Relaxed crystal structures

MnFe7(PO4)8 (Pm), relaxed in r2SCAN+U:
{"group": "Pm", "cell": {"a": 4.804, "b": 11.655, "c": 9.825, "beta": 90.26}, "sites": [["Mn", "1a", 0.0163, 0, -0.0012], ["Fe", "1a", 0.4, 0, 0.507], ["Fe", "1b", 0.3979, 0.5, 0.5079], ["Fe", "1b", 0.9909, 0.5, 0.0088], ["Fe", "2c", 0.494, 0.2501, 0.0575], ["Fe", "2c", 0.8993, 0.2508, 0.5561], ["P", "1a", 0.5429, 0, 0.1827], ["P", "1a", 0.8509, 0, 0.6882], ["P", "1b", 0.5446, 0.5, 0.189], ["P", "1b", 0.8463, 0.5, 0.6879], ["P", "2c", 0.0434, 0.2521, 0.876], ["P", "2c", 0.3447, 0.2497, 0.3761], ["O", "1a", 0.1615, 0, 0.6646], ["O", "1a", 0.2266, 0, 0.1579], ["O", "1a", 0.5925, 0, 0.3354], ["O", "1a", 0.79, 0, 0.8405], ["O", "1b", 0.1567, 0.5, 0.6632], ["O", "1b", 0.2336, 0.5, 0.1645], ["O", "1b", 0.607, 0.5, 0.3402], ["O", "1b", 0.7848, 0.5, 0.8389], ["O", "2c", 0.1056, 0.2519, 0.725], ["O", "2c", 0.1914, 0.3537, 0.9513], ["O", "2c", 0.1939, 0.1497, 0.9492], ["O", "2c", 0.1984, 0.1476, 0.4514], ["O", "2c", 0.1987, 0.3521, 0.4509], ["O", "2c", 0.2815, 0.2502, 0.2251], ["O", "2c", 0.6855, 0.1035, 0.1118], ["O", "2c", 0.6557, 0.2494, 0.4011], ["O", "2c", 0.6916, 0.3978, 0.1145], ["O", "2c", 0.7333, 0.2514, 0.9006], ["O", "2c", 0.6986, 0.3978, 0.6131], ["O", "2c", 0.7018, 0.102, 0.6142]]}

Fe7Tc(PO4)8 (Pm), relaxed in r2SCAN+U:
{"group": "Pm", "cell": {"a": 4.823, "b": 11.641, "c": 9.848, "beta": 89.56}, "sites": [["Tc", "1a", -0.0123, 0, 0.0073], ["Fe", "1a", 0.389, 0, 0.5114], ["Fe", "1b", 0.3984, 0.5, 0.5075], ["Fe", "1b", 1.0021, 0.5, 0.0066], ["Fe", "2c", 0.4972, 0.2566, 0.0559], ["Fe", "2c", 0.8962, 0.2512, 0.5558], ["P", "1a", 0.5549, 0, 0.191], ["P", "1a", 0.8336, 0, 0.6885], ["P", "1b", 0.5614, 0.5, 0.1877], ["P", "1b", 0.8442, 0.5, 0.6885], ["P", "2c", 0.0429, 0.2484, 0.8718], ["P", "2c", 0.3455, 0.2487, 0.3761], ["O", "1a", 0.1444, 0, 0.668], ["O", "1a", 0.2447, 0, 0.1637], ["O", "1a", 0.6049, 0, 0.3414], ["O", "1a", 0.7601, 0, 0.8405], ["O", "1b", 0.1537, 0.5, 0.6616], ["O", "1b", 0.2542, 0.5, 0.1568], ["O", "1b", 0.607, 0.5, 0.34], ["O", "1b", 0.7859, 0.5, 0.8397], ["O", "2c", 0.1087, 0.2492, 0.721], ["O", "2c", 0.1895, 0.3489, 0.9471], ["O", "2c", 0.1884, 0.1408, 0.9412], ["O", "2c", 0.1971, 0.1463, 0.452], ["O", "2c", 0.1981, 0.3515, 0.4502], ["O", "2c", 0.287, 0.2462, 0.226], ["O", "2c", 0.7087, 0.1014, 0.1157], ["O", "2c", 0.6545, 0.2487, 0.4024], ["O", "2c", 0.7139, 0.398, 0.1163], ["O", "2c", 0.7345, 0.2464, 0.8965], ["O", "2c", 0.6972, 0.3977, 0.6142], ["O", "2c", 0.69, 0.1025, 0.6151]]}

MnFe7(AsO4)8 (Pm), relaxed in r2SCAN+U:
{"group": "Pm", "cell": {"a": 4.927, "b": 11.777, "c": 10.287, "beta": 90.31}, "sites": [["Mn", "1a", 0.0061, 0, 0.0011], ["Fe", "1a", 0.4061, 0, 0.5085], ["Fe", "1b", 0.4037, 0.5, 0.5088], ["Fe", "1b", 0.9817, 0.5, 0.01], ["Fe", "2c", 0.4846, 0.2504, 0.0517], ["Fe", "2c", 0.9055, 0.2507, 0.5508], ["As", "1a", 0.5306, 0, 0.1823], ["As", "1a", 0.8645, 0, 0.6882], ["As", "1b", 0.5288, 0.5, 0.1886], ["As", "1b", 0.8595, 0.5, 0.6874], ["As", "2c", 0.0276, 0.2525, 0.872], ["As", "2c", 0.3575, 0.2495, 0.372], ["O", "1a", 0.1988, 0, 0.668], ["O", "1a", 0.1909, 0, 0.1593], ["O", "1a", 0.5889, 0, 0.342], ["O", "1a", 0.7909, 0, 0.8473], ["O", "1b", 0.1937, 0.5, 0.6663], ["O", "1b", 0.194, 0.5, 0.168], ["O", "1b", 0.6038, 0.5, 0.3465], ["O", "1b", 0.7856, 0.5, 0.8451], ["O", "2c", 0.1025, 0.252, 0.7144], ["O", "2c", 0.1887, 0.3591, 0.9565], ["O", "2c", 0.1926, 0.1452, 0.9536], ["O", "2c", 0.1986, 0.1425, 0.4567], ["O", "2c", 0.1986, 0.3571, 0.4557], ["O", "2c", 0.2819, 0.2501, 0.2143], ["O", "2c", 0.6864, 0.1093, 0.1035], ["O", "2c", 0.6922, 0.249, 0.3936], ["O", "2c", 0.6887, 0.3928, 0.1051], ["O", "2c", 0.6937, 0.2514, 0.8929], ["O", "2c", 0.6986, 0.3927, 0.6035], ["O", "2c", 0.7018, 0.107, 0.6051]]}

Fe7Tc(AsO4)8 (Pm), relaxed in r2SCAN+U:
{"group": "Pm", "cell": {"a": 4.94, "b": 11.774, "c": 10.318, "beta": 89.59}, "sites": [["Tc", "1a", -0.0268, 0, 0.008], ["Fe", "1a", 0.3961, 0, 0.5123], ["Fe", "1b", 0.4051, 0.5, 0.5091], ["Fe", "1b", 0.993, 0.5, 0.0091], ["Fe", "2c", 0.4891, 0.2564, 0.0509], ["Fe", "2c", 0.9035, 0.251, 0.5514], ["As", "1a", 0.532, 0, 0.1895], ["As", "1a", 0.8483, 0, 0.6882], ["As", "1b", 0.546, 0.5, 0.1888], ["As", "1b", 0.8575, 0.5, 0.6887], ["As", "2c", 0.0277, 0.2495, 0.8691], ["As", "2c", 0.3596, 0.2488, 0.3728], ["O", "1a", 0.183, 0, 0.6711], ["O", "1a", 0.1965, 0, 0.1675], ["O", "1a", 0.5969, 0, 0.3464], ["O", "1a", 0.7572, 0, 0.8459], ["O", "1b", 0.1911, 0.5, 0.6654], ["O", "1b", 0.214, 0.5, 0.1626], ["O", "1b", 0.6064, 0.5, 0.3474], ["O", "1b", 0.7881, 0.5, 0.8467], ["O", "2c", 0.1056, 0.2502, 0.7117], ["O", "2c", 0.1887, 0.3546, 0.9534], ["O", "2c", 0.1834, 0.135, 0.9459], ["O", "2c", 0.1978, 0.1419, 0.458], ["O", "2c", 0.1992, 0.3569, 0.4554], ["O", "2c", 0.2901, 0.244, 0.2159], ["O", "2c", 0.7015, 0.1059, 0.1048], ["O", "2c", 0.6928, 0.2489, 0.3955], ["O", "2c", 0.7103, 0.3931, 0.1075], ["O", "2c", 0.695, 0.2476, 0.8896], ["O", "2c", 0.698, 0.3927, 0.6052], ["O", "2c", 0.6919, 0.1075, 0.6055]]}

Fe7Re(PO4)8 (Pm), relaxed in r2SCAN+U:
{"group": "Pm", "cell": {"a": 4.825, "b": 11.651, "c": 9.852, "beta": 89.53}, "sites": [["Re", "1a", -0.0121, 0, 0.0073], ["Fe", "1a", 0.3883, 0, 0.5116], ["Fe", "1b", 0.3986, 0.5, 0.5074], ["Fe", "1b", 1.003, 0.5, 0.0066], ["Fe", "2c", 0.4978, 0.2571, 0.0562], ["Fe", "2c", 0.8961, 0.2513, 0.5559], ["P", "1a", 0.5552, 0, 0.1918], ["P", "1a", 0.8327, 0, 0.6882], ["P", "1b", 0.5628, 0.5, 0.1877], ["P", "1b", 0.8442, 0.5, 0.6884], ["P", "2c", 0.0431, 0.2488, 0.8715], ["P", "2c", 0.3456, 0.2486, 0.3762], ["O", "1a", 0.1435, 0, 0.668], ["O", "1a", 0.2455, 0, 0.1644], ["O", "1a", 0.606, 0, 0.3418], ["O", "1a", 0.759, 0, 0.8401], ["O", "1b", 0.1535, 0.5, 0.6613], ["O", "1b", 0.256, 0.5, 0.1563], ["O", "1b", 0.607, 0.5, 0.3401], ["O", "1b", 0.7864, 0.5, 0.8396], ["O", "2c", 0.1088, 0.2493, 0.7208], ["O", "2c", 0.19, 0.3491, 0.9468], ["O", "2c", 0.1882, 0.1409, 0.9407], ["O", "2c", 0.1974, 0.1462, 0.4521], ["O", "2c", 0.1983, 0.3514, 0.4503], ["O", "2c", 0.2873, 0.2458, 0.2262], ["O", "2c", 0.7092, 0.1014, 0.1158], ["O", "2c", 0.6545, 0.2487, 0.4025], ["O", "2c", 0.7157, 0.3982, 0.1166], ["O", "2c", 0.7351, 0.2464, 0.8965], ["O", "2c", 0.6972, 0.3978, 0.6141], ["O", "2c", 0.6896, 0.1025, 0.615]]}

MgTi(PO4)2 (Pmc21), relaxed in r2SCAN+U:
{"group": "Pmc2_1", "cell": {"a": 5.778, "b": 4.845, "c": 9.886}, "sites": [["Ti", "2a", 0, 0.7963, 0.008], ["Mg", "2b", 0.5, 0.2908, 0.0551], ["P", "2a", 0, 0.3648, 0.1847], ["P", "2b", 0.5, 0.8272, 0.8725], ["O", "2a", 0, 0.0572, 0.1514], ["O", "2a", 0, 0.5986, 0.8375], ["O", "2b", 0.5, 0.0882, 0.2269], ["O", "2b", 0.5, 0.5226, 0.895], ["O", "4c", 0.289, 0.9689, 0.9508], ["O", "4c", 0.2022, 0.5163, 0.1133]]}

ScGa(PO4)2 (Pmc21), relaxed in r2SCAN+U:
{"group": "Pmc2_1", "cell": {"a": 5.855, "b": 4.837, "c": 9.869}, "sites": [["Ga", "2a", 0, 0.804, 0.003], ["Sc", "2b", 0.5, 0.2985, 0.0536], ["P", "2a", 0, 0.3551, 0.1848], ["P", "2b", 0.5, 0.8517, 0.8713], ["O", "2a", 0, 0.047, 0.1538], ["O", "2a", 0, 0.5983, 0.8372], ["O", "2b", 0.5, 0.0696, 0.2238], ["O", "2b", 0.5, 0.5428, 0.8895], ["O", "4c", 0.2937, 0.9891, 0.9476], ["O", "4c", 0.201, 0.5092, 0.1121]]}

ScPO4 (Pnma), relaxed in r2SCAN+U:
{"group": "Pnma", "cell": {"a": 10.239, "b": 6.011, "c": 5.021}, "sites": [["Sc", "4c", 0.2756, 0.25, 0.9706], ["P", "4c", 0.0993, 0.25, 0.4108], ["O", "4c", 0.1272, 0.25, 0.7067], ["O", "4c", 0.4542, 0.25, 0.1451], ["O", "8d", 0.1703, 0.0511, 0.2703]]}

AlPO4 (Pnma), relaxed in r2SCAN+U:
{"group": "Pnma", "cell": {"a": 9.515, "b": 5.544, "c": 4.605}, "sites": [["Al", "4c", 0.2716, 0.25, 0.9528], ["P", "4c", 0.0913, 0.25, 0.4038], ["O", "4c", 0.117, 0.25, 0.7265], ["O", "4c", 0.4356, 0.25, 0.1587], ["O", "8d", 0.1706, 0.0379, 0.2484]]}
